Relaxed crystal structures

CuMg31O32 (P4/mmm), relaxed in r2SCAN0:
{"group": "P4/mmm", "cell": {"a": 8.368, "c": 8.321}, "sites": [["Cu", "1a", 0, 0, 0], ["Mg", "1b", 0, 0, 0.5], ["Mg", "1c", 0.5, 0.5, 0], ["Mg", "1d", 0.5, 0.5, 0.5], ["Mg", "2e", 0, 0.5, 0.5], ["Mg", "2f", 0, 0.5, 0], ["Mg", "4j", 0.2497, 0.2497, 0], ["Mg", "4k", 0.2498, 0.2498, 0.5], ["Mg", "8s", 0.2508, 0, 0.2484], ["Mg", "8t", 0.2501, 0.5, 0.2498], ["O", "2g", 0, 0, 0.2426], ["O", "2h", 0.5, 0.5, 0.2504], ["O", "4i", 0, 0.5, 0.2512], ["O", "4l", 0.2562, 0, 0], ["O", "4m", 0.248, 0, 0.5], ["O", "4n", 0.2507, 0.5, 0], ["O", "4o", 0.2498, 0.5, 0.5], ["O", "8r", 0.2497, 0.2497, 0.25]]}

AgMg31O32 (P4/mmm), relaxed in r2SCAN0:
{"group": "P4/mmm", "cell": {"a": 8.361, "c": 8.444}, "sites": [["Ag", "1a", 0, 0, 0], ["Mg", "1b", 0, 0, 0.5], ["Mg", "1c", 0.5, 0.5, 0], ["Mg", "1d", 0.5, 0.5, 0.5], ["Mg", "2e", 0, 0.5, 0.5], ["Mg", "2f", 0, 0.5, 0], ["Mg", "4j", 0.2516, 0.2516, 0], ["Mg", "4k", 0.2502, 0.2502, 0.5], ["Mg", "8s", 0.2497, 0, 0.2534], ["Mg", "8t", 0.2498, 0.5, 0.2502], ["O", "2g", 0, 0, 0.2712], ["O", "2h", 0.5, 0.5, 0.2499], ["O", "4i", 0, 0.5, 0.25], ["O", "4l", 0.2583, 0, 0], ["O", "4m", 0.2539, 0, 0.5], ["O", "4n", 0.2507, 0.5, 0], ["O", "4o", 0.2507, 0.5, 0.5], ["O", "8r", 0.2497, 0.2497, 0.2493]]}

CuMg31O32 (P4/mmm), relaxed in r2SCAN:
{"group": "P4/mmm", "cell": {"a": 8.428, "c": 8.377}, "sites": [["Cu", "1a", 0, 0, 0], ["Mg", "1b", 0, 0, 0.5], ["Mg", "1c", 0.5, 0.5, 0], ["Mg", "1d", 0.5, 0.5, 0.5], ["Mg", "2e", 0, 0.5, 0.5], ["Mg", "2f", 0, 0.5, 0], ["Mg", "4j", 0.2495, 0.2495, 0], ["Mg", "4k", 0.2498, 0.2498, 0.5], ["Mg", "8s", 0.2509, 0, 0.2481], ["Mg", "8t", 0.2501, 0.5, 0.2498], ["O", "2g", 0, 0, 0.2426], ["O", "2h", 0.5, 0.5, 0.2505], ["O", "4i", 0, 0.5, 0.2513], ["O", "4l", 0.2571, 0, 0], ["O", "4m", 0.2478, 0, 0.5], ["O", "4n", 0.2507, 0.5, 0], ["O", "4o", 0.2498, 0.5, 0.5], ["O", "8r", 0.2496, 0.2496, 0.25]]}

Mg31ZnO32 (Pm-3m), relaxed in r2SCAN0:
{"group": "Pm-3m", "cell": {"a": 8.355}, "sites": [["Mg", "1a", 0, 0, 0], ["Mg", "3c", 0, 0.5, 0.5], ["Mg", "3d", 0.5, 0, 0], ["Mg", "12i", 0, 0.25, 0.25], ["Mg", "12j", 0.5, 0.25, 0.25], ["Zn", "1b", 0.5, 0.5, 0.5], ["O", "6e", 0.2499, 0, 0], ["O", "6f", 0.2474, 0.5, 0.5], ["O", "8g", 0.2502, 0.2502, 0.2502], ["O", "12h", 0.2498, 0.5, 0]]}

Mg31VO32 (Pm-3m), relaxed in r2SCAN0:
{"group": "Pm-3m", "cell": {"a": 8.361}, "sites": [["Mg", "1a", 0, 0, 0], ["Mg", "3c", 0, 0.5, 0.5], ["Mg", "3d", 0.5, 0, 0], ["Mg", "12i", 0, 0.25, 0.25], ["Mg", "12j", 0.5, 0.2495, 0.2495], ["V", "1b", 0.5, 0.5, 0.5], ["O", "6e", 0.2499, 0, 0], ["O", "6f", 0.2455, 0.5, 0.5], ["O", "8g", 0.2502, 0.2502, 0.2502], ["O", "12h", 0.2495, 0.5, 0]]}

Mg31CrO32 (P4/mmm), relaxed in r2SCAN0:
{"group": "P4/mmm", "cell": {"a": 8.342, "c": 8.414}, "sites": [["Mg", "1a", 0, 0, 0], ["Mg", "1b", 0, 0, 0.5], ["Mg", "1c", 0.5, 0.5, 0], ["Mg", "2e", 0, 0.5, 0.5], ["Mg", "2f", 0, 0.5, 0], ["Mg", "4j", 0.2499, 0.2499, 0], ["Mg", "4k", 0.2494, 0.2494, 0.5], ["Mg", "8s", 0.2502, 0, 0.2499], ["Mg", "8t", 0.2506, 0.5, 0.2479], ["Cr", "1d", 0.5, 0.5, 0.5], ["O", "2g", 0, 0, 0.2503], ["O", "2h", 0.5, 0.5, 0.2351], ["O", "4i", 0, 0.5, 0.2507], ["O", "4l", 0.2496, 0, 0], ["O", "4m", 0.2501, 0, 0.5], ["O", "4n", 0.2472, 0.5, 0], ["O", "4o", 0.2496, 0.5, 0.5], ["O", "8r", 0.2501, 0.2501, 0.2504]]}

Mg31MnO32 (Pm-3m), relaxed in r2SCAN0:
{"group": "Pm-3m", "cell": {"a": 8.369}, "sites": [["Mg", "1a", 0, 0, 0], ["Mg", "3c", 0, 0.5, 0.5], ["Mg", "3d", 0.5, 0, 0], ["Mg", "12i", 0, 0.2499, 0.2499], ["Mg", "12j", 0.5, 0.249, 0.249], ["Mn", "1b", 0.5, 0.5, 0.5], ["O", "6e", 0.2498, 0, 0], ["O", "6f", 0.2435, 0.5, 0.5], ["O", "8g", 0.2502, 0.2502, 0.2502], ["O", "12h", 0.2491, 0.5, 0]]}
